Relaxed surfaces of Na2S2Y (P-3m1)

Miller indices refer to the conventional cell with roughly a = 3.9 Å, c = 19.7 Å. A slab's termination, or an adsorbate's site, needn't be the most stable one. Unless it was free, the lattice is the bulk crystal's, which may come from another functional.

A (0001) slab (4 Na, 4 S and 2 Y atoms), relaxed in r2SCAN with the first 5 atoms held:
10
Lattice="3.9534 0 0 -1.9767 3.4238 0 0 0 31.7606" pbc="T T F"
S 0 0 12.645
Y 0 2.283 14.191
S 1.977 1.141 15.704
Na 0 0 17.501
S 0 2.283 19.298
Na 0 0 7.962
Na 1.977 1.141 10.945
Y 1.977 1.141 20.804
S 0 0 22.38
Na 0 2.283 24.041
